Relaxed surfaces of K6CdTl6Pb6 (R-3)

Miller indices refer to the conventional cell with roughly a = 15.8 Å, c = 9.7 Å. A slab's termination, or an adsorbate's site, needn't be the most stable one. Unless it was free, the lattice is the bulk crystal's, which may come from another functional.

A (11-20) slab (2 Cd, 12 K, 12 Pb and 12 Tl atoms), relaxed in r2SCAN:
38
Lattice="9.6247 0 0 -3.3112 9.2002 0 0 0 31.1945" pbc="T T F"
K 1.289 8.182 8.122
Pb 2.697 4.933 8.621
K 7.299 1.98 9.294
Tl 3.822 2.093 9.733
Pb 5.673 5.004 9.91
K -2.255 8.329 10.267
Pb 0.789 3.037 10.416
Tl 3.709 7.544 10.56
Tl 0.505 6.259 10.932
Cd 3.161 4.592 11.67
Tl 5.742 2.869 12.466
Tl 2.614 1.614 12.845
K 8.543 0.756 12.996
Pb 5.544 6.118 12.977
Pb 0.629 4.216 13.454
Tl 2.46 7.062 13.633
K -1.14 7.627 14.223
Pb 3.614 4.161 14.71
K 5.301 0.762 15.542
K 7.48 3.838 15.652
Pb 9.168 0.439 16.484
K 0.986 6.173 16.972
Tl 7.01 6.738 17.561
Pb 2.527 0.384 17.741
K 4.239 3.844 18.198
Pb 3.926 7.682 18.217
Tl 0.543 2.987 18.35
Tl 7.039 1.731 18.728
Cd -0.004 0.008 19.525
Tl -0.659 7.541 20.262
Tl 5.761 6.256 20.634
Pb 2.368 1.563 20.778
K 2.1 5.471 20.928
Pb 3.798 8.797 21.284
Tl -0.665 2.507 21.462
K 5.483 2.62 21.901
Pb -2.852 8.868 22.573
K -1.444 5.619 23.072

A (11-20) slab (2 Cd, 12 K, 12 Pb and 12 Tl atoms), relaxed in r2SCAN with the first 16 atoms held:
38
Lattice="9.6247 0 0 -3.3112 9.2002 0 0 0 30.3955" pbc="T T F"
Tl 5.701 2.799 12.526
Tl 2.532 1.659 12.872
K 8.511 0.754 13.048
Pb 5.539 6.065 13.076
Pb 0.576 4.279 13.424
Tl 2.479 7.073 13.671
K -1.149 7.669 14.302
Pb 3.539 4.13 14.773
K 5.309 0.757 15.623
K 7.472 3.844 15.674
Pb 9.242 0.47 16.524
K 0.994 6.132 16.995
Tl 6.991 6.728 17.625
Pb 2.581 0.321 17.873
K 4.27 3.846 18.248
Pb 3.931 7.735 18.221
K -0.878 4.975 7.887
K 1.541 8.344 8.019
Pb 2.807 4.964 8.577
K 7.257 1.717 9.609
Tl 3.804 2.087 9.726
Pb 5.731 4.942 9.969
K -2.164 8.414 10.306
Pb 0.805 3.073 10.388
Tl 3.816 7.491 10.575
Tl 0.637 6.366 10.892
Cd 3.169 4.587 11.685
Tl 0.632 2.982 18.403
Tl 7.105 1.818 18.729
Cd 0.007 0.018 19.541
Tl -0.755 7.34 20.363
Tl 5.716 6.226 20.698
Pb 2.455 1.451 20.85
Pb 3.773 8.863 21.226
K 1.931 5.409 21.319
Tl -0.595 2.539 21.481
K 5.651 2.832 22.133
Pb -2.862 8.749 22.543

A (10-11) slab (2 Cd, 12 K, 12 Pb and 12 Tl atoms), relaxed in r2SCAN:
38
Lattice="9.6247 0 0 -3.1568 9.0923 0 0 0 31.4684" pbc="T T F"
K 5.702 0.677 8.114
Tl 9.123 0.476 8.576
K 0.55 5.994 9.21
Tl 2.573 0.189 9.806
Pb 6.818 6.662 9.871
K 4.403 3.854 10.424
Tl 0.776 2.864 10.597
Pb 3.872 7.745 10.681
Pb 7.314 1.937 11.154
Cd -3.146 9.083 11.749
Pb -0.798 7.183 12.413
Pb 2.624 1.284 12.9
Tl 5.756 6.183 12.98
K 2.152 5.303 13.091
Pb -0.351 2.403 13.682
Tl 3.907 8.926 13.72
K 5.324 3.025 14.414
Tl -2.552 8.611 14.896
K -1.108 5.238 15.734
K 1.108 8.292 15.735
Tl 2.552 4.919 16.573
K 7.458 1.412 17.054
Tl 5.718 4.604 17.748
Pb 3.507 2.035 17.786
K -2.152 8.227 18.377
Tl 3.869 7.346 18.488
Pb 0.533 3.154 18.568
Pb 0.798 6.347 19.056
Cd 3.146 4.447 19.719
Pb 5.467 2.501 20.314
Pb 5.753 5.785 20.787
Tl 2.381 1.574 20.872
K 8.379 0.584 21.044
Pb 2.807 6.868 21.598
Tl 0.584 4.248 21.662
K -0.55 7.536 22.258
Tl 3.659 3.962 22.893
K 7.079 3.76 23.354

A (3-2-12) slab (3 Cd, 18 K, 18 Pb and 18 Tl atoms), relaxed in r2SCAN with the first 23 atoms held:
57
Lattice="11.1581 0 0 -5.4459 17.5788 0 0 0 27.8905" pbc="T T F"
K 5.588 0.572 12.149
K -0.009 6.426 12.201
K -3.628 12.257 12.17
K 3.761 12.32 12.18
K 0.094 14.085 12.743
Tl 5.625 9.118 12.825
Pb 3.854 6.363 12.907
Tl 7.234 6.147 13.029
Pb 0.171 2.98 13.089
Tl 2.933 16.038 13.437
Pb -2.89 15.862 13.541
Cd 0 0 13.945
Pb 8.602 1.716 14.349
Tl 2.779 1.54 14.454
Pb 5.541 14.599 14.802
Tl -1.522 11.432 14.861
Pb 1.859 11.216 14.983
K 5.618 3.493 15.147
Tl 0.088 8.461 15.066
K 1.951 5.259 15.711
K 9.34 5.321 15.72
K 5.721 11.153 15.69
K 0.125 17.007 15.741
Tl 3.943 8.094 7.657
Tl 5.511 5.091 7.838
Pb 7.301 7.86 7.892
K 0 7.743 8.334
K 7.313 2.267 8.686
K 0.371 3.219 9.462
Pb 5.729 10.131 9.6
Tl 2.819 5.629 9.816
Pb 8.212 5.447 9.965
Cd 5.582 7.092 10.334
Pb 3.035 8.784 10.808
Tl 8.356 8.627 10.933
Pb 5.39 4.111 11.186
Tl 9.501 0.834 11.281
Pb 1.759 0.643 11.463
Tl 5.676 15.446 11.46
K 0.075 10.084 12.066
K 5.638 7.495 15.825
Tl 0.036 2.133 16.431
Pb 3.953 16.936 16.428
Tl -3.789 16.744 16.609
Pb 0.322 13.468 16.705
Tl -2.644 8.952 16.957
Pb 2.678 8.795 17.083
Cd 0.131 10.487 17.557
Pb -2.499 12.132 17.926
Tl 2.893 11.949 18.074
Pb -0.017 7.448 18.291
K 5.341 14.36 18.428
K -1.6 15.312 19.205
K 5.712 9.836 19.557
Pb -1.588 9.719 19.999
Tl 0.202 12.488 20.052
Tl 1.769 9.485 20.234
